Relaxed structures from a DFT study of AsMe3 adsorbed on hydroxylated α-Al2O3(0001), with 15.3 bridging OH per nm²

They can include metastable forms and reference structures, such as a clean host or a free molecule. Learned potentials proposed many of the starting structures, and made any amorphous part.

The free adsorbate (AsC3H9), relaxed in r2SCAN+rVV10:
13
AsC3H9
As 0.295 0.466 0.889
C -0.819 -1.156 0.933
H -1.031 -1.506 -0.078
H -1.756 -0.936 1.444
H -0.297 -1.936 1.486
C -0.781 1.44 -0.441
H -1.716 1.762 0.018
H -0.234 2.324 -0.769
H -0.997 0.806 -1.301
C 1.64 -0.222 -0.373
H 2.282 0.597 -0.696
H 1.159 -0.672 -1.242
H 2.256 -0.968 0.129

A slab (Al49AsC3H30O84), relaxed in r2SCAN+rVV10 with the first 35 atoms held:
167
Lattice="12.5758 0 0 -6.2879 10.891 0 0 0 28" pbc="T T F"
Al 0.001 0 5
Al 8.085 1.556 5
Al 3.594 3.112 5
Al -0.897 4.668 5
Al 7.187 6.224 5
Al 2.696 7.78 5
Al -1.796 9.335 5
O 11.002 0.59 5.137
O 1.299 1.069 5.137
O 3.871 1.453 5.137
O 6.511 2.146 5.137
O 9.383 2.625 5.137
O -0.621 3.009 5.137
O 2.019 3.702 5.137
O 4.892 4.181 5.137
O 7.464 4.565 5.137
O -2.472 5.258 5.137
O 0.401 5.737 5.137
O 2.972 6.121 5.137
O 5.612 6.814 5.137
O -4.091 7.293 5.137
O -1.519 7.677 5.137
O 1.121 8.369 5.137
O 3.994 8.848 5.137
O 6.565 9.233 5.137
O -3.37 9.925 5.137
O -0.498 10.404 5.137
O 2.074 10.789 5.137
Al 5.391 1.038 6.002
Al 0.899 2.594 6.002
Al 8.984 4.149 6.002
Al 4.492 5.705 6.002
Al 0.001 7.261 6.002
Al -4.49 8.817 6.002
Al 3.594 10.373 6.002
Al 2.695 0.519 6.281
Al 10.78 2.075 6.281
Al 6.289 3.631 6.281
Al 1.797 5.187 6.281
Al -2.694 6.742 6.281
Al 5.391 8.299 6.282
Al 0.899 9.854 6.281
O 4.275 0.066 7.281
O 6.789 0.559 7.279
O 9.598 0.933 7.279
O -0.217 1.622 7.28
O 2.298 2.115 7.277
O 5.107 2.489 7.28
O 7.868 3.177 7.282
O 10.381 3.671 7.278
O 0.614 4.045 7.278
O 3.378 4.734 7.279
O 5.891 5.227 7.278
O 8.7 5.6 7.279
O -1.114 6.289 7.28
O 1.4 6.783 7.278
O 4.209 7.157 7.28
O 6.97 7.845 7.281
O -3.092 8.338 7.278
O -0.283 8.713 7.279
O 2.479 9.401 7.281
O 4.993 9.894 7.279
O -4.774 10.267 7.279
Al -1.795 9.334 8.15
Al 0.003 0 8.152
Al 8.086 1.554 8.151
Al 3.594 3.112 8.152
Al -0.896 4.666 8.15
Al 7.188 6.222 8.152
Al 2.697 7.778 8.15
Al 5.385 1.039 8.611
Al 0.897 2.593 8.612
Al 8.98 4.15 8.611
Al 4.49 5.706 8.612
Al -0.001 7.261 8.61
Al -4.493 8.819 8.613
Al 3.593 10.373 8.611
O 8.361 0.121 9.464
O 11.186 0.477 9.468
O 1.11 0.961 9.461
O 3.867 1.677 9.464
O 6.693 2.031 9.472
O 9.196 2.52 9.467
O -0.622 3.233 9.463
O 2.204 3.594 9.461
O 4.705 4.077 9.466
O 7.462 4.788 9.464
O -2.288 5.146 9.467
O 0.213 5.633 9.466
O 2.971 6.344 9.464
O 5.797 6.701 9.47
O 8.298 7.187 9.465
O -1.52 7.901 9.462
O 1.307 8.257 9.466
O 3.808 8.744 9.467
O 6.565 9.455 9.467
O -3.187 9.813 9.47
O -0.682 10.3 9.466
Al 2.692 0.518 10.395
Al 10.782 2.073 10.385
Al 6.288 3.63 10.386
Al 1.798 5.184 10.385
Al -2.694 6.742 10.382
Al 5.393 8.297 10.388
Al 0.902 9.852 10.379
Al 12.557 0.02 10.725
Al 8.063 1.577 10.724
Al 3.568 3.128 10.723
Al -0.921 4.688 10.722
Al 7.165 6.245 10.724
Al 2.675 7.798 10.721
Al -1.815 9.355 10.719
O 6.949 0.438 11.623
H 4.816 0.618 11.626
O 9.605 1.1 11.569
O -0.422 1.544 11.625
O 2.425 2.006 11.58
H 0.336 2.153 11.639
O 5.112 2.656 11.566
O 7.662 3.098 11.63
O -2.044 3.555 11.611
H 8.415 3.712 11.649
O 0.62 4.216 11.567
O 3.17 4.651 11.63
O 6.042 5.11 11.614
O 8.707 5.767 11.566
O -1.322 6.211 11.627
O 1.55 6.667 11.611
H -0.567 6.823 11.646
O 4.216 7.322 11.569
O 6.766 7.766 11.631
O -2.94 8.222 11.608
O -0.271 8.875 11.562
O 2.275 9.32 11.628
O 5.142 9.778 11.612
H 3.032 9.931 11.647
O -4.769 10.443 11.584
O -2.211 10.879 11.622
H 3.924 5.265 11.65
H 7.517 8.383 11.657
H 7.391 0.126 12.417
H -1.64 3.265 12.432
H 6.448 4.817 12.434
H 1.952 6.375 12.433
H -2.545 7.913 12.426
H 5.545 9.495 12.436
H 9.774 1.365 12.472
H 2.674 1.762 12.479
H 5.258 2.934 12.47
H 0.786 4.474 12.473
H 8.879 6.019 12.473
H 4.384 7.585 12.473
H -0.068 9.109 12.466
H -4.605 10.747 12.48
H 5.617 1.186 13.758
H -1.917 9.44 13.821
As 3.331 0.638 14.71
C 5.14 1.402 14.714
C -2.408 9.648 14.769
H 5.077 2.483 14.85
H -3.284 9.007 14.864
H 5.728 0.974 15.528
H -1.726 9.47 15.601
C 2.965 0.866 16.63
H 2.807 1.923 16.845
H 2.059 0.32 16.893
H 3.798 0.496 17.228

A slab (Al49AsC3H30O84), relaxed in r2SCAN+rVV10 with the first 35 atoms held:
167
Lattice="12.5758 0 0 -6.2879 10.891 0 0 0 28" pbc="T T F"
Al 0.001 0 5
Al 8.085 1.556 5
Al 3.594 3.112 5
Al -0.897 4.668 5
Al 7.187 6.224 5
Al 2.696 7.78 5
Al -1.796 9.335 5
O 11.002 0.59 5.137
O 1.299 1.069 5.137
O 3.871 1.453 5.137
O 6.511 2.146 5.137
O 9.383 2.625 5.137
O -0.621 3.009 5.137
O 2.019 3.702 5.137
O 4.892 4.181 5.137
O 7.464 4.565 5.137
O -2.472 5.258 5.137
O 0.401 5.737 5.137
O 2.972 6.121 5.137
O 5.612 6.814 5.137
O -4.091 7.293 5.137
O -1.519 7.677 5.137
O 1.121 8.369 5.137
O 3.994 8.848 5.137
O 6.565 9.233 5.137
O -3.37 9.925 5.137
O -0.498 10.404 5.137
O 2.074 10.789 5.137
Al 5.391 1.038 6.002
Al 0.899 2.594 6.002
Al 8.984 4.149 6.002
Al 4.492 5.705 6.002
Al 0.001 7.261 6.002
Al -4.49 8.817 6.002
Al 3.594 10.373 6.002
Al 2.696 0.519 6.281
Al 10.78 2.075 6.281
Al 6.289 3.631 6.281
Al 1.797 5.187 6.281
Al -2.694 6.742 6.281
Al 5.39 8.298 6.281
Al 0.899 9.854 6.281
O 4.276 0.066 7.281
O 6.789 0.559 7.279
O 9.598 0.932 7.279
O -0.216 1.621 7.281
O 2.297 2.115 7.279
O 5.106 2.489 7.279
O 7.868 3.177 7.28
O 10.382 3.671 7.277
O 0.615 4.045 7.28
O 3.376 4.733 7.282
O 5.89 5.227 7.278
O 8.699 5.601 7.278
O -1.114 6.289 7.28
O 1.399 6.783 7.279
O 4.208 7.156 7.279
O 6.97 7.845 7.28
O -3.092 8.338 7.278
O -0.283 8.712 7.279
O 2.478 9.4 7.281
O 4.992 9.894 7.278
O -4.774 10.268 7.279
Al -6.287 10.89 8.15
Al 8.087 1.555 8.152
Al 3.594 3.11 8.151
Al -0.898 4.667 8.152
Al 7.188 6.222 8.15
Al 2.696 7.778 8.152
Al -1.794 9.334 8.15
Al 5.389 1.038 8.611
Al 0.894 2.595 8.611
Al 8.981 4.149 8.612
Al 4.488 5.706 8.611
Al -0.002 7.261 8.612
Al -4.493 8.817 8.61
Al 3.591 10.374 8.612
O 8.361 0.119 9.467
O 11.185 0.477 9.47
O 1.114 0.965 9.466
O 3.87 1.677 9.464
O 6.693 2.033 9.468
O 9.194 2.516 9.46
O -0.624 3.232 9.464
O 2.201 3.587 9.472
O 4.704 4.076 9.467
O 7.462 4.789 9.463
O -2.288 5.15 9.461
O 0.213 5.633 9.467
O 2.97 6.344 9.464
O 5.796 6.701 9.467
O 8.298 7.189 9.466
O -1.52 7.9 9.464
O 1.305 8.257 9.47
O 3.806 8.743 9.465
O 6.565 9.457 9.462
O -3.185 9.812 9.466
O -0.684 10.3 9.467
Al 2.698 0.517 10.38
Al 10.775 2.074 10.394
Al 6.29 3.629 10.385
Al 1.796 5.185 10.387
Al -2.694 6.74 10.385
Al 5.39 8.297 10.382
Al 0.9 9.853 10.388
Al 12.557 0.02 10.719
Al 8.065 1.576 10.724
Al 3.571 3.133 10.724
Al -0.924 4.683 10.724
Al 7.163 6.244 10.722
Al 2.673 7.8 10.724
Al -1.817 9.353 10.721
O 6.938 0.443 11.612
H 4.828 0.596 11.647
O 9.602 1.107 11.583
O -0.416 1.543 11.622
O 2.456 1.994 11.622
H 0.323 2.175 11.629
O 5.113 2.655 11.569
O 7.661 3.1 11.625
O 10.508 3.562 11.578
H 8.42 3.709 11.639
O 0.62 4.211 11.568
O 3.17 4.653 11.63
O 6.04 5.111 11.611
H 3.924 5.267 11.649
O 8.704 5.771 11.568
O -1.322 6.207 11.631
O 1.55 6.666 11.615
O 4.215 7.322 11.566
O 6.762 7.766 11.628
O -2.941 8.223 11.612
H 7.516 8.379 11.646
O -0.277 8.878 11.569
O 2.273 9.321 11.632
O 5.143 9.777 11.606
O -4.763 10.431 11.563
O -2.217 10.876 11.629
H -0.568 6.82 11.65
H 3.024 9.939 11.655
H 7.343 0.161 12.436
H 2.894 1.685 12.42
H 6.445 4.821 12.432
H 1.956 6.373 12.434
H -2.538 7.931 12.433
H 5.535 9.471 12.427
H 9.765 1.412 12.48
H 5.282 2.92 12.472
H -1.826 3.314 12.478
H 0.767 4.489 12.471
H 8.869 6.032 12.473
H 4.387 7.575 12.473
H -0.11 9.143 12.473
H -4.562 10.669 12.467
H 1.046 2.708 13.793
H 12.435 0.069 13.855
As 11.326 2.14 14.704
C 0.553 2.92 14.743
C 11.891 0.265 14.778
H 4.73 10.504 14.82
H 0.479 4 14.878
H -0.045 0.087 15.643
H 1.132 2.497 15.565
C 10.909 2.366 16.614
H -1.86 3.419 16.819
H 10.013 1.796 16.857
H -0.839 2.021 17.234

A slab (Al49AsC3H30O84), relaxed in r2SCAN+rVV10 with the first 35 atoms held:
167
Lattice="12.5758 0 0 -6.2879 10.891 0 0 0 28" pbc="T T F"
Al 0.001 0 5
Al 8.085 1.556 5
Al 3.594 3.112 5
Al -0.897 4.668 5
Al 7.187 6.224 5
Al 2.696 7.78 5
Al -1.796 9.335 5
O 11.002 0.59 5.137
O 1.299 1.069 5.137
O 3.871 1.453 5.137
O 6.511 2.146 5.137
O 9.383 2.625 5.137
O -0.621 3.009 5.137
O 2.019 3.702 5.137
O 4.892 4.181 5.137
O 7.464 4.565 5.137
O -2.472 5.258 5.137
O 0.401 5.737 5.137
O 2.972 6.121 5.137
O 5.612 6.814 5.137
O -4.091 7.293 5.137
O -1.519 7.677 5.137
O 1.121 8.369 5.137
O 3.994 8.848 5.137
O 6.565 9.233 5.137
O -3.37 9.925 5.137
O -0.498 10.404 5.137
O 2.074 10.789 5.137
Al 5.391 1.038 6.002
Al 0.899 2.594 6.002
Al 8.984 4.149 6.002
Al 4.492 5.705 6.002
Al 0.001 7.261 6.002
Al -4.49 8.817 6.002
Al 3.594 10.373 6.002
Al 2.695 0.519 6.281
Al 10.78 2.075 6.28
Al 6.288 3.631 6.281
Al 1.797 5.187 6.281
Al -2.694 6.743 6.281
Al 5.391 8.298 6.281
Al 0.899 9.854 6.281
O 4.274 0.065 7.282
O 6.788 0.559 7.279
O 9.597 0.933 7.279
O -0.217 1.622 7.279
O 2.297 2.115 7.277
O 5.106 2.489 7.28
O 7.868 3.177 7.282
O 10.381 3.671 7.278
O 0.614 4.045 7.277
O 3.378 4.734 7.279
O 5.891 5.227 7.279
O 8.699 5.601 7.28
O -1.115 6.289 7.28
O 1.399 6.783 7.278
O 4.209 7.156 7.279
O 6.97 7.845 7.281
O -3.092 8.339 7.279
O -0.283 8.713 7.279
O 2.479 9.4 7.28
O 4.993 9.894 7.278
O -4.774 10.267 7.279
Al 0.002 0 8.15
Al -0.897 4.666 8.15
Al 8.085 1.554 8.151
Al 3.593 3.111 8.152
Al 7.187 6.222 8.152
Al 2.697 7.777 8.15
Al -1.795 9.334 8.151
Al 5.384 1.04 8.613
Al 0.897 2.594 8.611
Al 8.979 4.15 8.611
Al 4.49 5.704 8.612
Al -0.001 7.262 8.61
Al -4.494 8.819 8.613
Al 3.591 10.373 8.61
O 8.361 0.121 9.463
O 11.184 0.477 9.467
O 1.109 0.961 9.46
O 3.865 1.675 9.464
O 6.693 2.032 9.471
O 9.196 2.521 9.466
O -0.623 3.233 9.462
O 2.204 3.595 9.458
O 4.705 4.075 9.468
O 7.462 4.788 9.466
O -2.289 5.146 9.468
O 0.213 5.633 9.465
O 2.971 6.344 9.463
O 5.796 6.701 9.47
O 8.298 7.189 9.467
O -1.52 7.901 9.462
O 1.305 8.257 9.467
O 3.807 8.743 9.466
O 6.564 9.455 9.467
O -3.19 9.811 9.476
O -0.684 10.3 9.467
Al 2.689 0.52 10.398
Al 10.781 2.074 10.385
Al 6.287 3.628 10.39
Al 1.798 5.184 10.384
Al -2.694 6.741 10.379
Al 5.391 8.296 10.388
Al 0.902 9.853 10.384
Al 12.551 0.019 10.719
Al 8.064 1.578 10.722
Al 3.567 3.128 10.723
Al -0.921 4.687 10.721
Al 7.165 6.243 10.724
Al 2.673 7.797 10.721
Al -1.816 9.358 10.722
O 6.952 0.438 11.62
H 4.798 0.629 11.633
O 9.606 1.1 11.568
O -0.422 1.543 11.624
O 2.422 2.009 11.577
H 0.337 2.152 11.633
O 5.11 2.648 11.567
O 7.662 3.097 11.631
O -2.044 3.555 11.611
O 0.62 4.214 11.565
O 3.169 4.651 11.628
O 6.04 5.109 11.612
H 3.923 5.264 11.65
O 8.707 5.77 11.569
O -1.317 6.211 11.627
O 1.548 6.666 11.609
H -0.557 6.817 11.64
O 4.214 7.32 11.568
O 6.762 7.764 11.633
O -2.925 8.216 11.624
O -0.273 8.88 11.567
O 2.276 9.319 11.629
O 5.139 9.777 11.611
H 3.034 9.929 11.647
O -4.778 10.443 11.587
O -2.221 10.878 11.625
H 8.414 3.713 11.652
H 7.511 8.383 11.665
H 7.392 0.136 12.419
H -1.64 3.266 12.433
H 6.435 4.82 12.438
H 1.944 6.376 12.433
H -2.472 7.877 12.402
H 5.544 9.494 12.434
H 9.772 1.366 12.472
H 2.673 1.809 12.488
H 5.26 2.893 12.48
H 0.795 4.458 12.473
H 8.866 6.045 12.472
H 4.382 7.582 12.472
H -0.094 9.13 12.473
H -4.647 10.791 12.471
H -3.319 9.412 13.727
H 5.537 0.342 13.768
As 3.262 0.816 14.74
C -3.484 9.799 14.731
C 5.213 0.629 14.767
H 5.667 1.587 15.023
H -4.538 9.68 14.988
H -2.875 9.257 15.456
H -0.773 10.77 15.5
C 3.006 1.129 16.664
H 1.942 1.09 16.897
H 3.383 2.118 16.924
H 3.533 0.375 17.249

A slab (Al49AsC3H30O84), relaxed in r2SCAN+rVV10 with the first 35 atoms held:
167
Lattice="12.5758 0 0 -6.2879 10.891 0 0 0 28" pbc="T T F"
Al 0.001 0 5
Al 8.085 1.556 5
Al 3.594 3.112 5
Al -0.897 4.668 5
Al 7.187 6.224 5
Al 2.696 7.78 5
Al -1.796 9.335 5
O 11.002 0.59 5.137
O 1.299 1.069 5.137
O 3.871 1.453 5.137
O 6.511 2.146 5.137
O 9.383 2.625 5.137
O -0.621 3.009 5.137
O 2.019 3.702 5.137
O 4.892 4.181 5.137
O 7.464 4.565 5.137
O -2.472 5.258 5.137
O 0.401 5.737 5.137
O 2.972 6.121 5.137
O 5.612 6.814 5.137
O -4.091 7.293 5.137
O -1.519 7.677 5.137
O 1.121 8.369 5.137
O 3.994 8.848 5.137
O 6.565 9.233 5.137
O -3.37 9.925 5.137
O -0.498 10.404 5.137
O 2.074 10.789 5.137
Al 5.391 1.038 6.002
Al 0.899 2.594 6.002
Al 8.984 4.149 6.002
Al 4.492 5.705 6.002
Al 0.001 7.261 6.002
Al -4.49 8.817 6.002
Al 3.594 10.373 6.002
Al 2.696 0.519 6.28
Al 10.78 2.075 6.281
Al 6.289 3.631 6.28
Al 1.797 5.187 6.281
Al -2.694 6.742 6.281
Al 5.39 8.299 6.281
Al 0.899 9.854 6.281
O 4.275 0.066 7.279
O 6.789 0.559 7.276
O 9.597 0.933 7.279
O -0.217 1.621 7.281
O 2.297 2.115 7.278
O 5.106 2.489 7.277
O 7.87 3.178 7.279
O 10.382 3.671 7.279
O 0.615 4.045 7.279
O 3.377 4.733 7.28
O 5.891 5.227 7.278
O 8.7 5.601 7.279
O -1.114 6.289 7.281
O 1.399 6.783 7.279
O 4.208 7.157 7.279
O 6.971 7.845 7.28
O -3.091 8.338 7.278
O -0.283 8.711 7.279
O 2.478 9.4 7.282
O 4.992 9.894 7.278
O -4.775 10.268 7.278
Al 3.595 3.11 8.15
Al -1.794 9.335 8.15
Al 8.085 1.555 8.151
Al -0.897 4.667 8.152
Al 7.189 6.222 8.15
Al 2.696 7.778 8.151
Al -6.287 10.889 8.15
Al 5.388 1.038 8.611
Al 0.895 2.594 8.611
Al 8.981 4.149 8.612
Al 4.49 5.706 8.61
Al -0.002 7.263 8.612
Al -4.493 8.817 8.61
Al 3.588 10.375 8.613
O 8.357 0.12 9.463
O 11.185 0.477 9.47
O 1.112 0.965 9.466
O 3.868 1.677 9.462
O 6.695 2.039 9.458
O 9.197 2.52 9.467
O -0.622 3.233 9.466
O 2.202 3.59 9.467
O 4.704 4.077 9.465
O 7.462 4.789 9.463
O -2.288 5.145 9.469
O 0.214 5.633 9.467
O 2.972 6.346 9.462
O 5.798 6.702 9.466
O 8.299 7.188 9.466
O -1.52 7.899 9.467
O 1.301 8.255 9.477
O 3.808 8.744 9.467
O 6.565 9.456 9.462
O -3.188 9.813 9.466
O -0.687 10.297 9.461
Al 2.697 0.518 10.385
Al 10.779 2.073 10.391
Al 6.289 3.628 10.383
Al 1.798 5.186 10.379
Al -2.694 6.74 10.387
Al 5.394 8.298 10.383
Al 0.894 9.856 10.399
Al 12.556 0.022 10.722
Al 8.058 1.573 10.722
Al 3.571 3.131 10.721
Al -0.92 4.687 10.724
Al 7.165 6.242 10.721
Al 2.677 7.803 10.722
Al -1.821 9.354 10.718
O 6.916 0.453 11.581
H 4.829 0.596 11.634
O 9.601 1.093 11.566
O -0.422 1.542 11.63
O 2.448 1.999 11.61
O 5.112 2.658 11.564
O 7.66 3.096 11.627
O -2.045 3.554 11.612
H 8.415 3.709 11.649
O 0.623 4.215 11.569
O 3.174 4.655 11.626
O 6.04 5.111 11.609
H 3.935 5.261 11.639
O 8.706 5.765 11.567
O -1.322 6.208 11.632
O 1.567 6.662 11.624
O 4.22 7.323 11.564
O 6.768 7.763 11.628
O -2.945 8.221 11.61
H 7.525 8.374 11.648
O -0.287 8.888 11.588
O 2.272 9.322 11.625
O 5.154 9.774 11.617
H 3.002 9.964 11.636
O -4.766 10.436 11.567
O -2.218 10.878 11.624
H 0.33 2.157 11.652
H -0.574 6.827 11.665
H 2.85 1.711 12.433
H -1.651 3.265 12.438
H 6.438 4.82 12.433
H 2.016 6.325 12.404
H -2.539 7.938 12.433
H 5.586 9.476 12.422
H 7.184 0.252 12.487
H 9.749 1.337 12.479
H 5.288 2.901 12.472
H 0.782 4.49 12.472
H 8.873 6.026 12.472
H 4.41 7.554 12.473
H -0.161 9.242 12.471
H -4.599 10.7 12.471
H 1.124 7.866 13.72
H 3.752 9.516 13.775
C 0.972 8.26 14.725
As 1.517 10.146 14.741
C 3.456 9.857 14.766
H -0.087 8.187 14.978
H 3.966 10.796 14.98
H 1.554 7.69 15.451
H 3.722 9.117 15.523
C 1.279 10.46 16.669
H 7.995 0.536 16.932
H 0.215 10.475 16.903
H 1.767 9.677 17.249
